Relaxed point defects in Hf6Al3Pd8Sn3 (P-4m2)

Each is one defect in a periodic cell, named by the atoms that it adds and removes. Nearby atoms may have rearranged, and its site needn't be the most stable one. Unless it was free, the lattice is the bulk crystal's, which may come from another functional.

One interstitial He atom (Al12HeHf24Pd32Sn12), relaxed in r2SCAN with the lattice free:
81
Lattice="8.9677 0 0 8.9677 8.975 0 -22.4194 -22.4374 18.8737" pbc="T T T"
Pd 4.495 2.268 1.508
Pd 8.977 2.268 1.508
Pd 8.977 6.758 1.508
Pd 13.463 6.758 1.508
Pd 2.253 0.025 1.654
Pd 6.736 0.025 1.659
Pd 6.736 4.513 1.657
Pd 11.22 4.513 1.658
Hf 2.253 -2.219 3.218
Hf 6.736 -2.219 3.22
Al 4.494 0.025 3.181
Al 8.979 0.025 3.181
Hf 6.736 2.269 3.22
Hf 11.22 2.269 3.218
Al 8.979 4.513 3.183
Al 13.462 4.513 3.183
Pd 0.011 -2.22 4.677
Pd 4.494 -2.22 4.677
Pd 4.494 2.271 4.677
Pd 8.979 2.271 4.677
Hf 0.011 -4.462 6.246
Hf 4.494 -4.462 6.246
Hf 4.491 0.025 6.24
Hf 8.982 0.025 6.24
Sn -2.231 -6.705 6.293
Sn 2.253 -6.708 6.294
Sn 2.253 -2.217 6.294
Sn 6.736 -2.22 6.293
Pd -2.231 -8.95 7.836
Pd -2.231 -4.462 7.848
Pd -6.715 -8.95 7.854
Pd 2.253 -4.462 7.851
Hf -2.231 -11.196 9.427
Sn -4.447 -8.95 9.409
Sn -0.016 -8.95 9.409
Hf -2.231 -6.704 9.427
Hf 2.253 -6.692 9.421
Sn 0.005 -4.462 9.434
Sn 4.5 -4.462 9.434
Hf 2.253 -2.233 9.421
Pd -8.953 -11.193 11.01
Pd -4.477 -11.193 11.01
He -6.715 -8.95 11.032
Pd -4.477 -6.707 11.01
Pd 0.014 -6.707 11.01
Hf -8.961 -13.437 12.616
Hf -4.47 -13.437 12.616
Sn -6.715 -11.229 12.592
Sn -2.231 -11.199 12.561
Hf -4.462 -8.95 12.624
Hf 0 -8.95 12.624
Sn -2.231 -6.701 12.561
Sn 2.253 -6.671 12.592
Pd -11.199 -13.437 14.187
Pd -6.715 -13.437 14.209
Pd -6.715 -8.95 14.188
Pd -2.231 -8.95 14.182
Hf -11.199 -15.682 15.641
Hf -2.231 -11.193 15.641
Al -13.439 -17.925 15.684
Al -8.959 -17.925 15.684
Hf -6.715 -15.689 15.654
Al -8.96 -13.437 15.682
Al -4.47 -13.437 15.682
Hf -6.715 -11.186 15.654
Pd -17.931 -20.167 17.213
Pd -13.435 -20.167 17.213
Pd -13.435 -15.683 17.213
Pd -8.963 -15.683 17.213
Pd -15.683 -17.925 17.349
Pd -11.199 -17.925 17.35
Pd -11.199 -13.437 17.348
Pd -6.715 -13.437 17.336
Hf -17.923 -22.412 18.866
Hf -13.443 -22.412 18.866
Al -15.683 -20.17 18.869
Al -11.199 -20.169 18.868
Hf -13.441 -17.925 18.87
Hf -8.958 -17.925 18.87
Al -11.199 -15.681 18.868
Al -6.715 -15.68 18.869
